Relaxed structures: I-43m Li3NbO4(110) on Cmc21 BaZnF4(010)

1 cell of Li3NbO4(110) on 2 of BaZnF4(010), with [1-11] along [10-1]; the film is strained by +0.8% and −2.5% in the plane and +0.3% along its normal. The learned potential PET-MAD placed the film on the substrate, for up to three pairs of terminations. DFT then relaxed up to 6 Å on each side of the interface, with the rest of the substrate held and the rest of the film rigid, and the same atoms of each slab alone.

The interface (12 Ba, 48 F, 36 Li, 12 Nb, 48 O and 12 Zn atoms), relaxed in r2SCAN+rVV10:
168
Lattice="4.2128 5.7647 0 -4.2128 5.7647 0 0 0 53.76" pbc="T T F"
F -2.108 4.337 7.263
F 2.104 4.337 7.263
F -2.107 7.291 7.69
F 2.106 7.291 7.69
Ba -0.003 2.943 8.203
Ba -0.003 8.707 8.203
Zn -2.107 5.641 8.701
Zn 2.106 5.641 8.701
F 0.001 5.594 8.956
F 0.001 11.359 8.956
F -2.105 3.821 9.787
F 2.108 3.821 9.787
F -2.105 6.627 10.45
F 2.107 6.627 10.45
F 0.001 2.649 11.19
F 0.001 8.413 11.19
Zn -2.106 8.441 11.385
Zn 2.106 8.441 11.385
Ba 0 5.754 12.165
Ba 0 11.519 12.165
F -2.106 4.236 12.555
F 2.106 4.236 12.555
F -2.106 7.24 12.959
F 2.106 7.24 12.959
F 0 4.358 14.386
F 0 10.122 14.386
F 0 1.354 14.791
F 0 7.119 14.791
Ba -2.106 8.636 15.18
Ba 2.106 8.636 15.18
Zn 0 5.557 15.973
Zn 0 11.321 15.973
F -2.106 5.519 16.146
F 2.106 5.519 16.146
F 0 3.696 16.855
F 0 9.46 16.855
F 0 0.813 17.654
F 0 6.578 17.654
F -2.106 8.401 18.363
F 2.106 8.401 18.363
Zn 0 2.674 18.536
Zn 0 8.439 18.536
Ba -2.106 5.754 19.329
Ba 2.106 5.754 19.329
F 0 4.236 19.718
F 0 10.001 19.718
F 0 1.475 20.122
F 0 7.24 20.122
F -2.106 4.358 21.55
F 2.106 4.358 21.55
F -2.106 7.119 21.954
F 2.106 7.119 21.954
Ba -0.002 2.889 22.323
Ba 0.001 8.612 22.376
Zn -2.154 5.556 23.12
Zn 2.154 5.57 23.121
F -0.001 11.236 23.199
F -0.002 5.616 23.304
F -1.99 3.742 24.061
F 1.98 3.777 24.085
F -2.229 6.621 24.786
F 2.23 6.62 24.794
F -0.006 8.36 25.253
F -0.001 2.659 25.698
Zn -2.07 8.435 25.719
Zn 2.048 8.427 25.758
Ba -0.023 5.606 26.081
Ba -4.176 5.813 26.694
F -2.093 4.289 26.788
F 2.044 4.236 26.924
F 1.707 7.19 27.276
F -1.717 7.344 27.311
Li -1.757 8.921 28.546
O -0.131 1.367 28.935
O -0.172 10.034 28.932
Li 2.202 7.497 29.012
Nb 3.967 5.687 30.11
Li 0.002 2.754 30.377
O 2.007 2.839 30.39
O 2.096 5.824 30.351
O 1.996 8.65 30.443
O -2.301 5.737 30.509
Li 0.013 8.718 30.458
Li 0.21 5.749 30.595
O 0.026 1.331 31.81
Nb -2.019 4.136 31.795
O -0.14 4.311 31.768
Li 1.899 4.358 31.805
O -0.164 7.183 31.774
Li 1.906 7.161 31.849
Nb -2.054 7.376 31.775
O 0.007 10.161 31.806
O 2.02 2.802 33.227
O -2.28 5.748 33.179
O 2.026 8.71 33.246
Li 0.106 5.764 33.284
O 2.138 5.755 33.274
Li -0.018 2.956 33.425
Li -0.031 8.553 33.418
Nb 4.01 5.76 33.468
O -0.05 1.391 34.698
Li 2 4.194 34.693
Li 1.997 7.325 34.696
O -0.052 10.123 34.695
Li -2.212 4.194 34.845
O -0.053 4.358 34.843
O -0.049 7.158 34.841
Li -2.214 7.325 34.84
Li -0.019 2.786 36.122
Nb -0.21 5.759 36.072
Li -0.029 8.733 36.116
O 2.026 2.928 36.305
Li -4.116 5.765 36.28
O -2.078 5.758 36.269
O 2.016 8.593 36.305
O 1.934 5.765 36.373
O -0.169 1.421 37.733
Nb 2.183 4.123 37.734
Li -2.358 4.378 37.73
O 0.041 4.418 37.734
Li -2.354 7.134 37.732
O 0.025 7.088 37.733
Nb 2.179 7.397 37.733
O -0.166 10.106 37.733
O 1.933 5.765 39.092
O 2.028 2.928 39.163
Li -4.114 5.765 39.182
O -2.079 5.758 39.196
O 2.017 8.593 39.161
Li -0.018 2.788 39.34
Li -0.028 8.732 39.346
Nb -0.212 5.758 39.392
Li -2.213 4.194 40.621
O -0.052 4.358 40.623
O -0.05 7.155 40.626
Li -2.216 7.325 40.623
O -0.049 1.393 40.768
Li 2 4.194 40.773
Li 1.999 7.325 40.767
O -0.053 10.122 40.771
Li -0.019 2.961 42.019
Nb 4.005 5.759 42.007
Li -0.016 8.556 42.021
O 2.031 2.815 42.2
Li 0.105 5.758 42.179
O 2.133 5.757 42.211
O 2.034 8.7 42.2
O -2.272 5.757 42.276
Nb -2.044 4.123 43.64
Li 1.939 4.387 43.647
Li 1.94 7.127 43.649
Nb -2.044 7.391 43.639
O 0.036 1.328 43.654
O -0.157 4.323 43.685
O -0.158 7.191 43.686
O 0.036 10.185 43.655
Li 0.227 5.756 44.842
Li -0.02 2.758 45.014
O 1.984 2.873 44.997
O -2.276 5.756 44.977
O 1.985 8.64 44.996
Li -0.021 8.753 45.014
O 2.119 5.756 45.274
Nb 4.139 5.755 45.483
Li 2.235 4.081 46.324
Li 2.236 7.428 46.323
O -0.144 1.494 46.51
O -0.148 10.016 46.51

The strained slab of I-43m Li3NbO4(110) alone (36 Li, 12 Nb and 48 O atoms), relaxed in r2SCAN+rVV10:
96
Lattice="4.2128 5.7647 0 -4.2128 5.7647 0 0 0 30.72" pbc="T T F"
O -0.149 1.495 6.584
O -0.149 10.025 6.584
Li 2.227 4.088 6.743
Li 2.227 7.433 6.743
Nb 4.127 5.76 7.613
O 2.119 5.761 7.822
Li -0.03 2.778 8.068
O 1.978 2.879 8.089
O -2.282 5.761 8.115
O 1.979 8.642 8.09
Li -0.03 8.743 8.069
Li 0.206 5.761 8.231
O 0.026 1.336 9.436
Nb -2.055 4.13 9.444
O -0.168 4.331 9.403
Li 1.935 4.384 9.437
Li 1.937 7.137 9.437
O -0.168 7.191 9.402
Nb -2.056 7.392 9.444
O 0.027 10.185 9.437
O -2.277 5.761 10.814
O 2.028 2.815 10.888
Li 0.099 5.761 10.906
O 2.132 5.761 10.878
O 2.03 8.708 10.889
Li -0.028 2.966 11.062
Nb 4.003 5.761 11.085
Li -0.025 8.556 11.06
O -0.055 1.394 12.326
Li 1.996 4.197 12.32
Li 1.993 7.328 12.323
O -0.056 10.126 12.323
Li -2.217 4.197 12.473
O -0.057 4.361 12.47
O -0.053 7.161 12.468
Li -2.218 7.329 12.467
Li -0.024 2.789 13.749
Nb -0.215 5.762 13.7
Li -0.033 8.736 13.743
O 2.021 2.931 13.932
Li -4.12 5.768 13.908
O -2.082 5.761 13.897
O 2.011 8.597 13.933
O 1.929 5.768 14
O -0.173 1.424 15.36
Nb 2.179 4.127 15.361
Li -2.363 4.381 15.358
O 0.037 4.421 15.362
Li -2.358 7.137 15.359
O 0.021 7.091 15.361
Nb 2.175 7.4 15.36
O -0.17 10.109 15.36
O 1.929 5.768 16.719
O 2.024 2.931 16.791
Li -4.118 5.768 16.809
O -2.084 5.761 16.823
O 2.013 8.596 16.788
Li -0.022 2.791 16.967
Nb -0.217 5.761 17.019
Li -0.032 8.735 16.974
Li -2.217 4.197 18.248
O -0.056 4.362 18.25
O -0.055 7.159 18.253
Li -2.22 7.328 18.251
O -0.053 1.396 18.396
Li 1.996 4.197 18.4
Li 1.994 7.329 18.395
O -0.057 10.125 18.398
Li -0.024 2.965 19.646
Nb 4.001 5.762 19.634
Li -0.02 8.559 19.649
O 2.026 2.818 19.828
Li 0.1 5.761 19.806
O 2.129 5.76 19.838
O 2.03 8.703 19.827
O -2.277 5.761 19.903
O 0.031 1.331 21.282
Nb -2.048 4.126 21.267
O -0.162 4.327 21.313
Li 1.934 4.39 21.275
Li 1.935 7.131 21.276
O -0.162 7.194 21.313
Nb -2.049 7.394 21.266
O 0.032 10.188 21.283
Li 0.222 5.759 22.47
Li -0.024 2.762 22.641
O 1.979 2.876 22.624
O -2.28 5.76 22.604
O 1.981 8.643 22.624
Li -0.025 8.756 22.642
O 2.115 5.759 22.901
Nb 4.134 5.758 23.111
Li 2.231 4.084 23.951
Li 2.232 7.431 23.95
O -0.148 1.497 24.137
O -0.152 10.019 24.138

The interface (12 Ba, 48 F, 36 Li, 12 Nb, 48 O and 12 Zn atoms), relaxed in r2SCAN+rVV10:
168
Lattice="4.2128 5.7647 0 -4.2128 5.7647 0 0 0 53.76" pbc="T T F"
F -2.108 4.337 7.31
F 2.104 4.337 7.31
F -2.107 7.291 7.738
F 2.106 7.291 7.738
Ba -0.003 2.943 8.25
Ba -0.003 8.707 8.25
Zn -2.107 5.641 8.749
Zn 2.106 5.641 8.749
F 0.001 5.594 9.004
F 0.001 11.359 9.004
F -2.105 3.821 9.835
F 2.108 3.821 9.835
F -2.105 6.627 10.497
F 2.107 6.627 10.497
F 0.001 2.649 11.238
F 0.001 8.413 11.238
Zn -2.106 8.441 11.433
Zn 2.106 8.441 11.433
Ba 0 5.754 12.213
Ba 0 11.519 12.213
F -2.106 4.236 12.603
F 2.106 4.236 12.603
F -2.106 7.24 13.007
F 2.106 7.24 13.007
F 0 4.358 14.434
F 0 10.122 14.434
F 0 1.354 14.838
F 0 7.119 14.838
Ba -2.106 8.636 15.228
Ba 2.106 8.636 15.228
Zn 0 5.557 16.021
Zn 0 11.321 16.021
F -2.106 5.519 16.194
F 2.106 5.519 16.194
F 0 3.696 16.902
F 0 9.46 16.902
F 0 0.813 17.702
F 0 6.578 17.702
F -2.106 8.401 18.411
F 2.106 8.401 18.411
Zn 0 2.674 18.584
Zn 0 8.439 18.584
Ba -2.106 5.754 19.376
Ba 2.106 5.754 19.376
F 0 4.236 19.766
F 0 10.001 19.766
F 0 1.475 20.17
F 0 7.24 20.17
F -2.106 4.358 21.598
F 2.106 4.358 21.598
F -2.106 7.119 22.002
F 2.106 7.119 22.002
Ba 0 2.862 22.397
Ba 0 8.653 22.367
Zn -2.08 5.569 23.18
Zn 2.08 5.567 23.18
F 0 5.475 23.27
F 0 11.348 23.364
F -2.21 3.746 24.098
F 2.209 3.742 24.096
F -1.951 6.63 24.852
F 1.952 6.632 24.85
F -0.001 2.454 25.237
Zn -1.961 2.689 25.75
Zn 1.961 2.684 25.755
F 0 8.518 25.782
Ba -0.003 11.227 26.296
Ba 0.001 6.039 26.676
F -1.866 4.282 26.843
F 1.863 4.288 26.826
F -2.455 7.233 27.321
F 2.444 7.246 27.321
O -0.018 7.72 28.928
O -0.027 10.698 28.881
Li -1.976 7.555 29.012
Li 1.912 7.707 28.959
Nb -0.186 9.287 29.981
Li -0.014 0.472 30.326
O 2.167 3.354 30.267
O -2.21 3.393 30.386
O -2.157 6.303 30.379
Li 0.055 6.431 30.427
O 2.07 6.392 30.38
Li 0.269 3.436 30.518
O -0.09 2.003 31.74
Li 1.967 4.819 31.703
O -0.097 4.863 31.698
Nb -1.986 5.043 31.706
O 0.075 10.519 31.707
Nb 2.236 7.569 31.806
Li -2.249 7.784 31.78
O 0.103 7.845 31.79
O -2.215 3.436 33.122
Li 0.177 3.432 33.218
O 2.193 3.421 33.21
O -2.128 6.22 33.17
O 2.097 6.345 33.21
Li 0.054 0.616 33.384
Li 0.023 6.207 33.362
Nb -0.155 9.165 33.403
Li 2.058 4.976 34.639
Li -2.152 7.609 34.636
O 0.009 7.774 34.638
O 0.011 10.57 34.641
O 0.008 2.008 34.786
O 0.012 4.808 34.784
Li -2.153 4.976 34.783
Li 2.061 7.609 34.788
Nb -0.15 3.409 36.015
Li 0.041 0.437 36.065
Li 0.032 6.383 36.059
O -2.017 3.408 36.212
O 2.076 6.244 36.248
O -2.127 6.343 36.248
Li 0.158 9.18 36.223
O 1.994 3.415 36.316
O 0.102 2.068 37.677
O 0.086 4.738 37.676
Li -2.293 4.784 37.675
Nb 2.24 5.048 37.676
Nb -1.969 7.539 37.677
O -0.105 7.756 37.676
Li 1.915 7.793 37.673
O -0.108 10.601 37.676
O 1.994 3.415 39.035
O -2.019 3.409 39.139
O 2.078 6.243 39.104
O -2.124 6.343 39.106
Li 0.16 9.18 39.125
Li 0.043 0.438 39.283
Nb -0.151 3.409 39.335
Li 0.033 6.382 39.289
O 0.009 2.009 40.566
O 0.011 4.806 40.569
Li -2.155 4.976 40.566
Li 2.061 7.609 40.564
Li 2.059 4.976 40.71
Li -2.152 7.609 40.716
O 0.008 7.773 40.714
O 0.012 10.573 40.711
Nb -0.153 9.175 41.949
Li 0.002 0.619 41.966
Li 0.085 6.211 41.979
Li 0.164 3.397 42.112
O 2.191 3.4 42.135
O 2.102 6.359 42.134
O -2.21 3.436 42.221
O -2.137 6.253 42.172
Nb -1.985 5.01 43.55
Li -2.297 7.763 43.549
O -0.084 1.945 43.608
O -0.099 4.838 43.611
Li 1.982 4.755 43.623
Nb 2.241 7.511 43.617
O 0.124 7.809 43.602
O 0.082 10.466 43.603
Li 0.254 3.388 44.75
O 2.107 6.249 44.919
Li -0.124 0.293 45.043
O -2.163 3.393 44.965
Li 0.171 6.319 45.035
O 2.12 3.277 45.084
O -2.18 6.139 45.05
Nb -0.198 9.084 45.368
Li -2.033 7.511 46.233
Li -2.292 4.716 46.319
O -0.194 7.596 46.422
O 0.121 10.508 46.467

The strained slab of I-43m Li3NbO4(110) alone (36 Li, 12 Nb and 48 O atoms), relaxed in r2SCAN+rVV10:
96
Lattice="4.2128 5.7647 0 -4.2128 5.7647 0 0 0 30.72" pbc="T T F"
O -0.015 7.802 6.588
O -0.039 10.79 6.578
Li -1.851 7.517 6.715
Li 1.798 7.608 6.653
Nb -0.183 9.37 7.631
O 2.155 3.365 7.906
O -2.209 3.409 8.049
Li 0.008 0.509 8.052
O -2.14 6.314 8.057
O 2.059 6.403 8.056
Li 0.039 6.451 8.072
Li 0.273 3.456 8.207
O -0.099 2.02 9.417
Li 1.959 4.831 9.375
O -0.094 4.878 9.386
Nb -1.978 5.053 9.394
Li -2.236 7.806 9.441
O 0.08 10.543 9.395
Nb 2.22 7.586 9.485
O 0.106 7.858 9.479
O -2.21 3.452 10.798
O -2.126 6.235 10.848
Li 0.175 3.438 10.897
O 2.189 3.435 10.881
O 2.098 6.358 10.887
Li 0.025 6.224 11.04
Li 0.05 0.626 11.059
Nb -0.161 9.176 11.077
Li 2.055 4.988 12.315
Li -2.154 7.622 12.312
O 0.007 7.786 12.315
O 0.008 10.583 12.318
O 0.006 2.021 12.462
O 0.01 4.821 12.46
Li -2.156 4.988 12.459
Li 2.059 7.621 12.465
Li 0.039 0.449 13.741
Nb -0.152 3.421 13.692
Li 0.029 6.396 13.735
O -2.019 3.421 13.889
O 2.074 6.256 13.925
O -2.129 6.356 13.924
Li 0.156 9.193 13.9
O 1.992 3.428 13.992
Li 1.913 7.806 15.35
O 0.1 2.081 15.354
Li -2.295 4.797 15.351
O 0.083 4.751 15.353
Nb 2.238 5.06 15.352
Nb -1.971 7.551 15.353
O -0.108 7.769 15.352
O -0.111 10.613 15.352
O 1.992 3.428 16.711
O -2.021 3.421 16.815
O 2.076 6.256 16.78
O -2.126 6.356 16.783
Li 0.157 9.192 16.801
Li 0.041 0.451 16.959
Nb -0.154 3.421 17.011
Li 0.031 6.395 16.966
O 0.007 2.021 18.242
O 0.008 4.818 18.245
Li -2.157 4.988 18.242
Li 2.058 7.622 18.24
Li 2.057 4.988 18.387
Li -2.154 7.621 18.392
O 0.006 7.785 18.39
O 0.01 10.585 18.388
Li 0 0.631 19.642
Nb -0.155 9.188 19.625
Li 0.082 6.223 19.656
Li 0.162 3.41 19.788
O 2.189 3.412 19.811
O -2.139 6.266 19.848
O 2.099 6.372 19.811
O -2.212 3.449 19.898
Nb -1.987 5.022 21.226
Li -2.299 7.775 21.225
O -0.086 1.958 21.284
Li 1.98 4.767 21.299
O -0.101 4.851 21.288
Nb 2.239 7.524 21.294
O 0.122 7.822 21.279
O 0.08 10.479 21.28
Li 0.252 3.401 22.427
O -2.165 3.406 22.642
O 2.105 6.261 22.595
Li -0.127 0.305 22.72
O -2.183 6.152 22.727
Li 0.169 6.331 22.711
O 2.118 3.29 22.761
Nb -0.201 9.097 23.044
Li -2.035 7.524 23.909
Li -2.294 4.728 23.996
O -0.196 7.608 24.099
O 0.119 10.52 24.144
